Relaxed point defects in Sr4Al6O12Se (I-43m)

Each is one defect in a periodic cell, named by the atoms that it adds and removes. Nearby atoms may have rearranged, and its site needn't be the most stable one. Unless it was free, the lattice is the bulk crystal's, which may come from another functional.

Al in place of one O atom (Al25O47Se4Sr16, charge +4, atomic moments summing to 0.4 μB), relaxed in r2SCAN:
92
Lattice="-9.318 -9.318 0 -9.318 0 -9.318 0 -9.318 -9.318" pbc="T T T"
Sr -17.457 -17.458 -17.014
Sr -11.25 -11.248 -16.79
Al -15.274 -15.275 -16.276
O -6.432 -9.486 -15.535
O -9.483 -6.431 -15.535
Se -14.258 -14.255 -14.556
O -10.846 -10.846 -14.32
Al -9.353 -11.651 -13.939
Al -11.651 -9.353 -13.942
Al -7.057 -9.315 -13.916
Al -9.314 -7.057 -13.916
O -7.961 -10.69 -13.476
O -10.693 -7.958 -13.482
O -6.095 -8.763 -12.619
O -8.766 -6.099 -12.615
O -9.683 -12.528 -12.476
O -12.527 -9.682 -12.477
Sr -12.083 -12.083 -11.975
Sr -6.392 -6.391 -11.966
Al -9.435 -14.001 -11.586
Al -14 -9.434 -11.586
Al -4.71 -9.298 -11.645
Al -9.299 -4.711 -11.644
Sr -11.208 -16.868 -11.207
Sr -16.865 -11.208 -11.206
Sr -7.673 -11.146 -10.988
Sr -11.142 -7.674 -10.99
O -11.014 -14.315 -10.903
O -14.311 -11.013 -10.903
O -4.326 -7.829 -10.77
O -7.829 -4.325 -10.771
O -5.175 -10.725 -10.742
O -10.724 -5.177 -10.737
O -8.172 -13.568 -10.472
O -13.565 -8.17 -10.473
O -6.047 -6.046 -9.62
Al -6.97 -14.01 -9.359
O -12.471 -12.473 -9.426
Al -14.009 -6.97 -9.358
Al -11.611 -14.006 -9.288
Al -14.004 -11.61 -9.288
Al -4.699 -11.645 -9.324
Al -4.625 -6.979 -9.271
Al -11.645 -4.699 -9.321
Al -6.979 -4.623 -9.272
Se -9.325 -9.327 -9.077
O -6.134 -12.578 -8.885
O -12.582 -6.131 -8.879
O -3.166 -6.123 -8.873
O -6.122 -3.164 -8.877
O -10.467 -13.772 -7.985
O -13.769 -10.468 -7.983
O -4.368 -10.769 -7.841
O -4.997 -7.826 -7.806
O -7.826 -4.993 -7.807
O -10.769 -4.365 -7.839
O -7.473 -14.696 -7.678
O -14.698 -7.476 -7.679
Sr -11.211 -11.215 -7.539
Sr -7.432 -7.43 -7.394
Al -4.615 -9.283 -6.954
Al -9.282 -4.613 -6.953
Al -9.151 -14.168 -6.945
Al -14.168 -9.152 -6.945
Sr -6.607 -11.811 -6.559
Sr -11.811 -6.605 -6.556
Sr -2.916 -6.496 -6.471
Sr -6.495 -2.917 -6.474
O -3.14 -8.923 -6.101
O -8.92 -3.14 -6.097
O -8.854 -12.735 -6.035
O -6.031 -9.58 -5.992
O -12.738 -8.85 -6.032
O -9.576 -6.032 -5.994
O -10.803 -10.802 -5.11
O -7.801 -7.802 -4.92
Al -9.349 -11.707 -4.683
Al -11.707 -9.347 -4.683
Se -4.617 -4.62 -4.691
Al -6.988 -9.296 -4.572
Al -9.295 -6.988 -4.573
O -7.896 -10.774 -4.361
O -10.773 -7.895 -4.363
O -0.39 -3.26 -3.212
O -3.257 -0.387 -3.21
O -6.148 -8.969 -3.076
O -8.969 -6.148 -3.078
Sr -6.481 -6.481 -3.028
Sr -2.828 -2.826 -2.818
O -6.035 -6.035 -0.59
O -3.255 -3.254 -0.367
Se -0.345 -0.346 -0.269

Al in place of one O atom (Al25O47Se4Sr16, charge -2, atomic moments summing to 0.3 μB), loosely relaxed in r2SCAN:
92
Lattice="-9.318 -9.318 0 -9.318 0 -9.318 0 -9.318 -9.318" pbc="T T T"
Sr -16.829 -16.85 -17.011
Sr -11.163 -11.163 -16.826
Al -15.196 -15.133 -14.977
O -10.726 -10.729 -14.419
Al -9.316 -11.662 -14.012
Al -11.653 -9.314 -14.014
Al -7.215 -9.151 -13.974
Al -9.136 -7.181 -13.973
Se -13.569 -13.712 -13.609
O -7.844 -10.807 -13.644
O -10.788 -7.851 -13.646
O -12.539 -9.707 -12.56
O -9.703 -12.536 -12.55
O -6.295 -8.945 -12.453
O -8.972 -6.311 -12.415
Sr -6.452 -6.42 -12.05
Sr -12.025 -12.023 -11.867
Al -4.763 -9.322 -11.69
Al -9.326 -4.758 -11.688
Al -9.286 -13.962 -11.632
Al -13.96 -9.285 -11.635
Sr -7.497 -11.082 -11.203
Sr -11.073 -7.49 -11.203
Sr -11.157 -16.727 -11.104
Sr -16.731 -11.149 -11.099
O -13.563 -7.723 -10.969
O -7.733 -13.565 -10.948
O -4.303 -7.875 -10.812
O -7.877 -4.295 -10.813
O -5.084 -10.749 -10.722
O -10.758 -5.068 -10.726
O -10.676 -14.253 -10.606
O -14.246 -10.683 -10.614
O -5.99 -5.984 -9.66
O -12.594 -12.594 -9.502
Al -7.028 -13.985 -9.392
Al -13.982 -7.039 -9.401
Al -4.732 -11.693 -9.296
Se -9.429 -9.435 -9.337
Al -4.649 -7.029 -9.316
Al -11.699 -4.729 -9.298
Al -7.031 -4.641 -9.316
Al -11.655 -14.035 -9.172
Al -14.033 -11.652 -9.172
O -6.209 -12.528 -8.887
O -3.137 -6.252 -8.916
O -12.523 -6.216 -8.903
O -6.252 -3.13 -8.916
O -8.233 -14.494 -8.265
O -14.494 -8.286 -8.322
O -5.18 -7.985 -7.963
O -7.988 -5.174 -7.967
O -4.294 -10.821 -7.844
O -10.825 -4.294 -7.846
O -10.913 -13.704 -7.632
O -13.702 -10.924 -7.623
Sr -7.581 -7.571 -7.473
Sr -11.204 -11.212 -7.418
Al -9.302 -14.063 -6.971
Al -14.062 -9.302 -6.99
Al -4.694 -9.348 -6.995
Al -9.349 -4.692 -6.997
Sr -6.44 -12.176 -6.39
Sr -12.172 -6.434 -6.422
Sr -2.71 -6.463 -6.349
Sr -6.463 -2.701 -6.35
O -8.94 -12.508 -6.226
O -12.526 -8.927 -6.213
O -3.24 -8.918 -6.141
O -0.273 -6.235 -6.092
O -8.917 -3.24 -6.142
O -6.233 -0.228 -6.088
O -6.107 -9.702 -6.04
O -9.688 -6.108 -6.043
O -10.76 -10.758 -5.032
O -7.934 -7.936 -5.003
Al -9.331 -11.724 -4.707
Al -11.723 -9.33 -4.706
Se -4.66 -4.657 -4.653
Al -7.029 -9.372 -4.606
Al -9.371 -7.027 -4.606
O -7.892 -10.844 -4.24
O -10.84 -7.894 -4.237
O -0.474 -3.391 -3.347
O -3.391 -0.467 -3.344
O -6.163 -9.008 -3.136
O -9.004 -6.161 -3.137
Sr -6.454 -6.457 -2.863
Sr -2.856 -2.857 -2.829
O -6.099 -6.102 -0.443
O -3.316 -3.31 -0.402
Se -0.124 -0.122 -0.148

Al in place of one Se atom (Al25O48Se3Sr16, charge +1, atomic moments summing to 0.4 μB), loosely relaxed in r2SCAN:
92
Lattice="-9.318 -9.318 0 -9.318 0 -9.318 0 -9.318 -9.318" pbc="T T T"
Sr -16.71 -16.708 -16.685
Sr -11.291 -11.294 -16.619
O -7.881 -7.882 -14.367
O -10.753 -10.754 -14.322
Al -9.301 -11.646 -13.963
Al -11.645 -9.302 -13.964
Al -6.989 -9.331 -13.986
Al -9.33 -6.989 -13.986
Se -13.965 -13.958 -13.935
O -7.855 -10.774 -13.563
O -10.775 -7.854 -13.568
O -6.077 -8.911 -12.571
O -8.913 -6.08 -12.569
O -9.701 -12.525 -12.523
O -12.523 -9.7 -12.522
Sr -6.485 -6.485 -12.154
Sr -12.121 -12.122 -12.123
Al -4.666 -9.336 -11.651
Al -9.336 -4.667 -11.651
Al -9.3 -13.965 -11.643
Al -13.963 -9.3 -11.643
Sr -16.586 -11.346 -11.352
Sr -11.331 -16.598 -11.339
Sr -7.535 -11.117 -11.116
Sr -11.119 -7.531 -11.121
O -7.856 -13.563 -10.768
O -5.087 -10.776 -10.771
O -13.566 -7.854 -10.768
O -4.306 -7.881 -10.762
O -10.777 -5.085 -10.771
O -7.88 -4.311 -10.762
O -10.752 -14.323 -10.75
O -14.319 -10.751 -10.749
O -12.518 -12.519 -9.696
O -6.112 -6.113 -9.711
Al -11.645 -13.965 -9.299
Al -6.986 -13.993 -9.327
Al -4.659 -11.655 -9.332
Al -13.963 -11.646 -9.299
Se -9.306 -9.309 -9.302
Al -13.994 -6.986 -9.326
Al -4.669 -6.992 -9.308
Al -11.656 -4.658 -9.331
Al -6.991 -4.671 -9.307
O -6.063 -12.586 -8.902
O -12.587 -6.061 -8.899
O -3.216 -6.103 -8.945
O -6.099 -3.218 -8.944
O -7.882 -14.383 -7.881
O -4.291 -10.766 -7.879
O -14.384 -7.883 -7.881
O -5.055 -7.857 -7.851
O -7.857 -5.057 -7.851
O -10.766 -4.292 -7.877
O -10.775 -13.574 -7.85
O -13.573 -10.775 -7.849
Sr -11.12 -11.122 -7.533
Sr -7.516 -7.518 -7.519
Al -9.328 -13.993 -6.987
Al -13.993 -9.328 -6.986
Al -4.663 -9.314 -6.989
Al -9.314 -4.663 -6.988
Sr -6.479 -12.161 -6.476
Sr -12.163 -6.474 -6.472
Sr -2.893 -6.459 -6.459
Sr -6.46 -2.893 -6.46
O -0.398 -6.157 -6.152
O -6.157 -0.4 -6.152
O -8.909 -12.575 -6.078
O -6.102 -9.719 -6.106
O -12.579 -8.905 -6.074
O -3.206 -8.944 -6.106
O -9.722 -6.1 -6.103
O -8.941 -3.207 -6.105
O -10.778 -10.777 -5.085
O -7.856 -7.855 -5.062
Al -9.335 -11.654 -4.667
Al -11.655 -9.334 -4.665
Al -6.99 -9.311 -4.67
Al -9.312 -6.989 -4.668
Se -4.655 -4.658 -4.689
O -7.875 -10.77 -4.315
O -10.77 -7.875 -4.311
O -6.1 -8.946 -3.216
O -8.943 -6.102 -3.213
O -0.402 -3.197 -3.195
O -3.194 -0.404 -3.192
Sr -6.469 -6.469 -2.89
Sr -2.896 -2.898 -2.905
O -6.163 -6.162 -0.403
O -3.179 -3.178 -0.411
Al -0.168 -0.179 -0.243

Al in place of one Se atom (Al25O48Se3Sr16, charge -1, atomic moments summing to 0.4 μB), relaxed in r2SCAN:
92
Lattice="-9.318 -9.318 0 -9.318 0 -9.318 0 -9.318 -9.318" pbc="T T T"
Sr -16.813 -16.807 -16.806
Sr -11.167 -11.154 -16.797
O -10.783 -10.784 -14.382
O -7.864 -7.865 -14.389
Se -13.983 -13.977 -13.966
Al -9.33 -11.651 -13.966
Al -11.65 -9.331 -13.965
Al -6.995 -9.316 -13.968
Al -9.314 -6.995 -13.967
O -7.903 -10.742 -13.567
O -10.744 -7.901 -13.574
O -9.733 -12.496 -12.5
O -12.488 -9.729 -12.493
O -6.151 -8.913 -12.501
O -8.914 -6.156 -12.495
Sr -12.175 -12.174 -12.171
Sr -6.467 -6.469 -12.171
Al -9.326 -13.961 -11.65
Al -4.685 -9.317 -11.651
Al -9.317 -4.686 -11.651
Al -13.958 -9.326 -11.65
Sr -11.212 -16.753 -11.157
Sr -16.737 -11.221 -11.18
Sr -7.533 -11.111 -11.119
Sr -11.114 -7.53 -11.125
O -10.788 -14.356 -10.788
O -14.348 -10.79 -10.789
O -4.293 -7.851 -10.794
O -7.853 -4.294 -10.791
O -7.897 -13.559 -10.744
O -5.086 -10.743 -10.739
O -13.563 -7.894 -10.745
O -10.747 -5.081 -10.741
O -12.462 -12.463 -9.719
O -6.184 -6.183 -9.715
Al -11.65 -13.953 -9.328
Al -6.992 -13.974 -9.317
Al -4.673 -11.654 -9.315
Al -13.951 -11.65 -9.327
Se -9.324 -9.319 -9.31
Al -13.975 -6.991 -9.315
Al -4.693 -6.995 -9.33
Al -11.654 -4.67 -9.313
Al -6.996 -4.693 -9.328
O -6.128 -12.519 -8.906
O -12.521 -6.124 -8.904
O -3.311 -6.017 -8.944
O -6.016 -3.311 -8.941
O -7.856 -14.383 -7.859
O -10.748 -13.582 -7.889
O -13.579 -10.748 -7.887
O -14.383 -7.854 -7.856
O -5.061 -7.899 -7.89
O -7.899 -5.062 -7.888
O -10.795 -4.265 -7.851
O -4.273 -10.798 -7.85
Sr -11.126 -11.129 -7.522
Sr -7.515 -7.517 -7.521
Al -9.31 -13.969 -6.99
Al -13.972 -9.31 -6.988
Al -4.678 -9.336 -6.989
Al -9.336 -4.673 -6.987
Sr -6.458 -12.182 -6.466
Sr -12.186 -6.457 -6.462
Sr -2.806 -6.522 -6.542
Sr -6.502 -2.825 -6.529
O -8.906 -12.499 -6.145
O -6.149 -9.734 -6.144
O -12.508 -8.903 -6.134
O -9.739 -6.138 -6.133
O -3.28 -8.926 -6.043
O -0.406 -6.047 -6.043
O -8.916 -3.271 -6.049
O -6.055 -0.413 -6.05
O -10.755 -10.753 -5.067
O -7.889 -7.886 -5.064
Al -9.317 -11.654 -4.676
Al -11.654 -9.315 -4.671
Al -6.992 -9.328 -4.675
Al -9.329 -6.99 -4.669
Se -4.656 -4.664 -4.684
O -7.868 -10.778 -4.265
O -10.777 -7.868 -4.256
O -6.041 -8.917 -3.277
O -8.909 -6.048 -3.268
O -0.413 -3.287 -3.279
O -3.28 -0.417 -3.27
Sr -6.477 -6.484 -2.86
Sr -2.841 -2.847 -2.858
O -6.067 -6.065 -0.428
O -3.261 -3.259 -0.425
Al -9.32 -9.333 -0.023

Al in place of one Se atom (Al25O48Se3Sr16, charge -3), relaxed in r2SCAN:
92
Lattice="-9.318 -9.318 0 -9.318 0 -9.318 0 -9.318 -9.318" pbc="T T T"
Sr -16.831 -16.837 -16.842
Sr -11.129 -11.126 -16.839
O -10.815 -10.82 -14.366
O -7.82 -7.82 -14.364
Se -13.976 -13.977 -13.982
Al -9.339 -11.65 -13.957
Al -11.647 -9.344 -13.958
Al -6.988 -9.297 -13.957
Al -9.297 -6.99 -13.957
O -7.913 -10.723 -13.589
O -10.723 -7.917 -13.588
O -9.716 -12.439 -12.446
O -12.44 -9.723 -12.45
O -6.195 -8.919 -12.449
O -8.922 -6.2 -12.446
Sr -12.177 -12.18 -12.181
Sr -6.46 -6.46 -12.181
Al -9.341 -13.95 -11.655
Al -13.947 -9.342 -11.656
Al -4.687 -9.298 -11.656
Al -9.295 -4.689 -11.656
Sr -11.125 -16.833 -11.131
Sr -16.832 -11.121 -11.128
Sr -7.51 -11.131 -11.137
Sr -11.123 -7.509 -11.136
O -10.818 -14.355 -10.825
O -14.353 -10.818 -10.822
O -4.281 -7.824 -10.819
O -7.817 -4.284 -10.826
O -7.913 -13.587 -10.729
O -5.054 -10.728 -10.733
O -13.579 -7.914 -10.732
O -10.722 -5.052 -10.728
O -12.444 -12.447 -9.725
O -6.19 -6.193 -9.725
Al -11.648 -13.953 -9.346
Al -6.988 -13.952 -9.301
Al -13.951 -11.65 -9.345
Al -4.689 -11.65 -9.303
Se -9.319 -9.32 -9.331
Al -13.946 -6.99 -9.304
Al -4.685 -6.989 -9.344
Al -11.647 -4.688 -9.301
Al -6.987 -4.687 -9.347
O -6.197 -12.443 -8.925
O -12.438 -6.197 -8.924
O -3.339 -5.98 -8.923
O -5.979 -3.341 -8.926
O -10.723 -13.581 -7.921
O -13.58 -10.729 -7.917
O -5.057 -7.908 -7.914
O -7.911 -5.058 -7.92
O -7.82 -14.36 -7.826
O -4.284 -10.813 -7.829
O -14.353 -7.824 -7.829
O -10.815 -4.283 -7.824
Sr -11.124 -11.129 -7.516
Sr -7.511 -7.511 -7.513
Al -9.297 -13.952 -6.995
Al -13.948 -9.3 -6.995
Al -4.687 -9.337 -6.994
Al -9.337 -4.689 -6.995
Sr -2.764 -6.556 -6.558
Sr -6.555 -2.762 -6.561
Sr -6.462 -12.174 -6.465
Sr -12.173 -6.464 -6.465
O -8.919 -12.442 -6.204
O -6.196 -9.716 -6.203
O -12.44 -8.922 -6.203
O -9.713 -6.2 -6.207
O -3.344 -8.92 -5.981
O -0.402 -5.973 -5.978
O -8.915 -3.352 -5.975
O -5.974 -0.398 -5.982
O -10.718 -10.721 -5.061
O -7.913 -7.915 -5.057
Al -9.294 -11.65 -4.695
Al -11.647 -9.297 -4.694
Al -6.987 -9.342 -4.693
Al -9.34 -6.989 -4.695
Se -4.657 -4.658 -4.659
O -7.813 -10.823 -4.291
O -10.821 -7.816 -4.292
O -5.969 -8.925 -3.355
O -8.923 -5.968 -3.358
O -0.395 -3.351 -3.357
O -3.347 -0.397 -3.356
Sr -6.572 -6.574 -2.753
Sr -2.744 -2.747 -2.751
O -5.967 -5.971 -0.402
O -3.348 -3.349 -0.398
Al -9.311 -9.321 -0.031

Al in place of one Se atom (Al25O48Se3Sr16, charge +2, atomic moments summing to 0.3 μB), relaxed in r2SCAN:
92
Lattice="-9.318 -9.318 0 -9.318 0 -9.318 0 -9.318 -9.318" pbc="T T T"
Sr -16.731 -16.705 -16.679
Sr -11.267 -11.205 -16.745
O -10.736 -10.74 -14.392
O -7.875 -7.799 -14.271
Al -9.295 -11.645 -13.991
Al -11.637 -9.314 -13.974
Al -9.367 -6.927 -14.04
Al -7.016 -9.286 -13.903
Se -14.101 -13.819 -13.699
O -10.81 -7.811 -13.673
O -7.909 -10.719 -13.502
O -9.099 -5.898 -12.676
O -9.729 -12.635 -12.622
O -12.401 -9.643 -12.456
O -6.166 -8.879 -12.433
Sr -6.668 -6.496 -12.11
Sr -12.03 -12.082 -12.019
Sr -15.886 -11.877 -11.732
Al -9.35 -14.017 -11.632
Al -13.875 -9.254 -11.61
Al -4.68 -9.282 -11.631
Al -9.397 -4.577 -11.59
Sr -11.211 -16.776 -11.311
Sr -11.106 -7.487 -11.197
Sr -7.493 -11.129 -11.098
O -5.003 -10.79 -10.808
O -13.542 -7.766 -10.779
O -7.833 -4.437 -10.838
O -10.795 -14.389 -10.716
O -7.948 -13.556 -10.727
O -14.112 -10.721 -10.706
O -10.776 -5.062 -10.67
O -4.171 -7.96 -10.62
O -6.12 -6.204 -9.671
O -12.42 -12.482 -9.583
Se -9.317 -9.27 -9.387
Al -7.009 -13.987 -9.343
Al -13.909 -11.655 -9.257
Al -4.648 -11.628 -9.327
Al -14.024 -6.95 -9.314
Al -6.974 -4.724 -9.335
Al -11.683 -4.623 -9.253
Al -11.604 -13.984 -9.217
Al -4.649 -7.031 -9.217
O -6.017 -3.299 -9.086
O -6.065 -12.568 -9.016
O -3.242 -6.068 -8.766
O -12.69 -5.963 -8.792
O -10.63 -13.468 -7.855
O -14.459 -7.917 -7.934
O -7.883 -5.025 -7.896
O -7.762 -14.288 -7.786
O -13.68 -10.822 -7.758
O -4.366 -10.814 -7.81
O -5.131 -7.924 -7.776
O -10.804 -4.252 -7.786
Sr -11.167 -11.046 -7.635
Sr -7.566 -7.477 -7.532
Al -14.025 -9.3 -6.977
Al -9.295 -4.6 -6.975
Al -9.256 -13.953 -6.929
Al -4.777 -9.382 -6.887
Sr -6.37 -12.311 -6.588
Sr -6.404 -2.84 -6.525
Sr -12.14 -6.377 -6.386
Sr -2.946 -6.497 -6.34
O -0.371 -6.196 -6.269
O -12.536 -8.845 -6.206
O -8.868 -3.112 -6.173
O -3.293 -8.987 -6.059
O -6.16 -0.322 -6.064
O -6.212 -9.895 -5.986
O -9.675 -6.021 -6.049
O -8.776 -12.653 -5.834
O -10.829 -10.783 -5.162
O -7.834 -7.83 -5.033
Al -11.689 -9.303 -4.756
Al -9.412 -11.61 -4.624
Al -7.049 -9.306 -4.572
Al -9.305 -6.976 -4.648
Se -4.727 -4.647 -4.635
O -10.799 -7.843 -4.376
O -8.199 -10.518 -3.893
O -3.352 -0.338 -3.37
O -5.997 -8.993 -3.23
O -8.966 -6.203 -3.12
O -0.462 -2.954 -2.978
Sr -6.453 -6.501 -2.88
Sr -3.087 -2.767 -2.851
Al -9.294 -10.493 -2.119
O -6.215 -6.166 -0.413
O -3.136 -3.109 -0.343

Al in place of one Se atom (Al25O48Se3Sr16, charge -2, atomic moments summing to 0.2 μB), relaxed in r2SCAN:
92
Lattice="-9.318 -9.318 0 -9.318 0 -9.318 0 -9.318 -9.318" pbc="T T T"
Sr -16.846 -16.851 -16.796
Sr -11.121 -11.118 -16.791
O -7.833 -7.833 -14.353
O -10.813 -10.813 -14.349
Se -13.983 -13.978 -13.967
Al -9.337 -11.651 -13.953
Al -11.651 -9.337 -13.952
Al -6.994 -9.308 -13.953
Al -9.307 -6.994 -13.953
O -7.913 -10.732 -13.566
O -10.733 -7.912 -13.567
O -9.726 -12.471 -12.465
O -12.468 -9.724 -12.463
O -6.177 -8.921 -12.464
O -8.92 -6.176 -12.464
Sr -12.175 -12.174 -12.182
Sr -6.468 -6.47 -12.181
Al -9.331 -13.958 -11.648
Al -13.957 -9.331 -11.648
Al -4.688 -9.313 -11.648
Al -9.312 -4.688 -11.648
Sr -11.172 -16.793 -11.168
Sr -16.791 -11.167 -11.166
Sr -7.526 -11.118 -11.121
Sr -11.118 -7.525 -11.123
O -10.793 -14.365 -10.795
O -14.361 -10.797 -10.799
O -4.284 -7.845 -10.801
O -7.847 -4.281 -10.799
O -7.903 -13.567 -10.734
O -5.078 -10.739 -10.729
O -13.567 -7.902 -10.735
O -10.739 -5.077 -10.731
O -12.451 -12.452 -9.726
O -6.194 -6.194 -9.722
Al -11.652 -13.954 -9.337
Al -6.99 -13.974 -9.309
Al -13.952 -11.652 -9.337
Al -4.673 -11.657 -9.306
Se -9.322 -9.321 -9.307
Al -13.974 -6.99 -9.309
Al -4.692 -6.993 -9.337
Al -11.656 -4.673 -9.307
Al -6.993 -4.692 -9.337
O -6.142 -12.506 -8.901
O -12.505 -6.141 -8.901
O -3.334 -5.994 -8.934
O -5.993 -3.334 -8.935
O -7.852 -14.391 -7.853
O -10.743 -13.587 -7.899
O -13.587 -10.743 -7.9
O -5.056 -7.904 -7.9
O -14.387 -7.85 -7.851
O -7.903 -5.056 -7.9
O -4.264 -10.802 -7.844
O -10.799 -4.261 -7.847
Sr -11.134 -11.135 -7.521
Sr -7.51 -7.51 -7.52
Al -9.307 -13.969 -6.993
Al -13.967 -9.307 -6.993
Al -4.678 -9.339 -6.992
Al -9.339 -4.677 -6.992
Sr -2.78 -6.549 -6.56
Sr -6.549 -2.778 -6.562
Sr -6.461 -12.18 -6.457
Sr -12.178 -6.466 -6.459
O -8.913 -12.481 -6.173
O -6.167 -9.727 -6.172
O -12.48 -8.915 -6.172
O -9.728 -6.165 -6.17
O -3.31 -8.928 -6.006
O -0.403 -6.017 -6.006
O -8.926 -3.309 -6.007
O -6.015 -0.403 -6.005
O -10.743 -10.745 -5.069
O -7.897 -7.898 -5.066
Al -9.308 -11.655 -4.686
Al -11.654 -9.31 -4.686
Al -6.991 -9.335 -4.685
Al -9.335 -6.991 -4.685
Se -4.661 -4.661 -4.675
O -7.836 -10.809 -4.293
O -10.807 -7.837 -4.293
O -6.01 -8.918 -3.312
O -8.915 -6.012 -3.311
O -0.41 -3.317 -3.314
O -3.318 -0.41 -3.314
Sr -6.507 -6.509 -2.843
Sr -2.815 -2.815 -2.838
O -6.036 -6.037 -0.438
O -3.291 -3.291 -0.434
Al -0.004 -0.013 -0.014

Al in place of one Sr atom (Al25O48Se4Sr15, charge +1), loosely relaxed in r2SCAN:
92
Lattice="-9.318 -9.318 0 -9.318 0 -9.318 0 -9.318 -9.318" pbc="T T T"
Se -18.149 -18.151 -18.152
Sr -11.108 -11.109 -16.794
Al -16.713 -16.713 -16.715
O -7.741 -7.741 -14.907
O -10.904 -10.904 -14.351
Al -6.997 -9.233 -14.09
Al -9.232 -6.998 -14.089
Al -9.35 -11.606 -13.977
Al -11.605 -9.35 -13.976
Se -13.904 -13.898 -13.902
O -8.06 -10.511 -13.576
O -10.51 -8.061 -13.573
O -6.122 -8.764 -12.641
O -8.764 -6.121 -12.641
O -9.609 -12.495 -12.498
O -12.494 -9.609 -12.497
Sr -12.145 -12.146 -12.149
Sr -6.35 -6.351 -12.142
Al -4.728 -9.332 -11.703
Al -9.332 -4.727 -11.702
Al -9.35 -13.974 -11.61
Al -13.973 -9.35 -11.609
Sr -11.11 -16.791 -11.113
Sr -16.791 -11.109 -11.112
Sr -7.66 -11.131 -11.134
Sr -11.124 -7.667 -11.128
O -10.904 -14.348 -10.907
O -14.348 -10.904 -10.907
O -5.192 -10.763 -10.766
O -4.237 -7.918 -10.766
O -10.763 -5.195 -10.766
O -7.918 -4.236 -10.765
O -8.061 -13.573 -10.514
O -13.572 -8.059 -10.516
O -6.051 -6.051 -9.716
O -12.493 -12.493 -9.613
Al -11.606 -13.973 -9.354
Al -13.973 -11.606 -9.353
Al -4.728 -11.701 -9.334
Se -9.272 -9.265 -9.278
Al -4.632 -6.994 -9.33
Al -11.7 -4.729 -9.335
Al -6.993 -4.631 -9.33
Al -6.997 -14.086 -9.236
Al -14.087 -6.997 -9.236
O -3.171 -6.106 -8.936
O -6.106 -3.171 -8.936
O -6.123 -12.638 -8.767
O -12.638 -6.123 -8.768
O -10.511 -13.574 -8.064
O -13.574 -10.511 -8.064
O -4.236 -10.764 -7.92
O -5.027 -7.868 -7.87
O -7.867 -5.028 -7.871
O -10.763 -4.237 -7.921
O -7.741 -14.904 -7.745
Sr -11.131 -11.131 -7.663
O -14.904 -7.741 -7.745
Sr -7.479 -7.48 -7.483
Al -9.233 -14.087 -7
Al -4.63 -9.328 -6.996
Al -14.087 -9.232 -7.001
Al -9.327 -4.631 -6.996
Sr -2.902 -6.491 -6.497
Sr -6.49 -2.904 -6.494
Sr -6.35 -12.138 -6.353
Sr -12.137 -6.352 -6.355
O -8.764 -12.639 -6.125
O -6.048 -9.713 -6.052
O -3.17 -8.932 -6.109
O -12.639 -8.764 -6.126
O -9.712 -6.049 -6.052
O -8.932 -3.169 -6.111
O -0.585 -6.021 -6.023
O -6.02 -0.586 -6.023
O -10.761 -10.762 -5.197
O -7.867 -7.868 -5.031
Al -9.331 -11.7 -4.731
Al -11.7 -9.331 -4.732
Se -4.728 -4.73 -4.727
Al -6.992 -9.327 -4.634
Al -9.326 -6.993 -4.635
O -7.917 -10.763 -4.24
O -10.762 -7.918 -4.24
O -0.484 -3.288 -3.291
O -3.291 -0.484 -3.295
O -6.107 -8.932 -3.173
O -8.931 -6.108 -3.173
Sr -2.951 -2.95 -2.954
Sr -6.489 -6.489 -2.91
O -6.019 -6.019 -0.59
O -3.292 -3.292 -0.488
